Mn2Ga2Si (P-3m1)

The starting structure is a guess, made by putting other elements into a known structure and scaling its cell.

Our DFT code relaxed the cell in r2SCAN, with our DFT code's soft PAW datasets, plane waves to 500 eV, Gaussian smearing of 0.1 eV. That geometry also served for the hybrid HSE06 (our DFT code). A copy was also relaxed with PBEsol (our DFT code).

Computing times, on virtual CPUs of a shared AMD EPYC server
Method | k-points | One run
r2SCAN (our DFT code) | 10×10×7 | 56 s on 1 CPU
r2SCAN (VASP) | 10×10×7 | not given
PBEsol (our DFT code) | 10×10×7 | 35 s on 1 CPU
r2SCAN+SOC (VASP) | 10×10×7 | not given
r2SCAN+rVV10 (our DFT code) | 10×10×7 | 30 s on 1 CPU
rMS-RPBEl (VASP) | 10×10×7 | not given
HSE06 (our DFT code) | 10×10×7 | 52 s on 8 CPUs
HSEsol (our DFT code) | 10×10×7 | 52 s on 8 CPUs
PBEsol+DMFT (w2dynamics) | 10×10×6 | not given
One run is the wall time to compute the 5-atom cell from scratch, at fixed geometry with those k-points, plus any analysis of its bands, orbitals and charges, which differs between methods. DMFT's k-points and times are for primitive cells, which can have fewer atoms, and one run covers its bands and all the iterations of its loop.

r2SCAN tends to overstate a metal's moments. The formation energy's elemental references include antiferromagnetic fcc Mn. HSE06 tends to make a metal's bands too wide and its moments too large, so a GGA is often nearer to measurement. The density of states is a broadened average over interpolated bands, and can be 20% or more from the value at the Fermi level itself. Bulk Mn2Ga2Si was computed with parallel spins. At its relaxed geometry under PBEsol, one antiparallel start ends about 30 meV per magnetic atom higher, and no other order was tried. That test may not hold for r2SCAN, which finds much larger moments.

data_Mn2Ga2Si
_symmetry_space_group_name_H-M 'P-3m1'
_symmetry_Int_Tables_number 164
_cell_length_a 4.055
_cell_length_b 4.055
_cell_length_c 5.082
_cell_angle_alpha 90
_cell_angle_beta 90
_cell_angle_gamma 120
loop_
_atom_site_label
_atom_site_fract_x
_atom_site_fract_y
_atom_site_fract_z
Si1 0 0 0
Mn1 0.3333 0.6667 0.1161
Ga1 0.6667 0.3333 0.3795

Property | r2SCAN | HSE06 | PBEsol
Formation energy (eV/atom) | −0.154 | n/a | −0.211
Spin moment per atom (μB) | 0.97 | 1.13 | 0.70
Volume per atom (Å³) | 14.48 | n/a | 13.77
Bulk modulus (GPa) | n/a | n/a | 135
Density of states at E_F (states/eV per atom) | 0.47 | 0.52 | 0.62
Shear modulus (GPa) | n/a | n/a | 64

It has no band gap in r2SCAN, and the states at the Fermi level are mainly Mn d. It has none in HSE06 or HSEsol either. The machine-learned potential SevenNet-0 disagrees on the shear modulus, giving 25 GPa. Dynamical mean-field theory (PBEsol+DMFT in w2dynamics; U = 6 eV and J = 0.76 eV on Mn d) describes the paramagnet at 600 K. Such results depend on U and J. The paramagnet is a metal whose quasiparticles are damped, so its mass enhancement is rough. It has a mass enhancement of 3.7 and unscreened d moments of up to 1.7 μB.

At 0 K, PBEsol finds no imaginary vibration at the zone centre.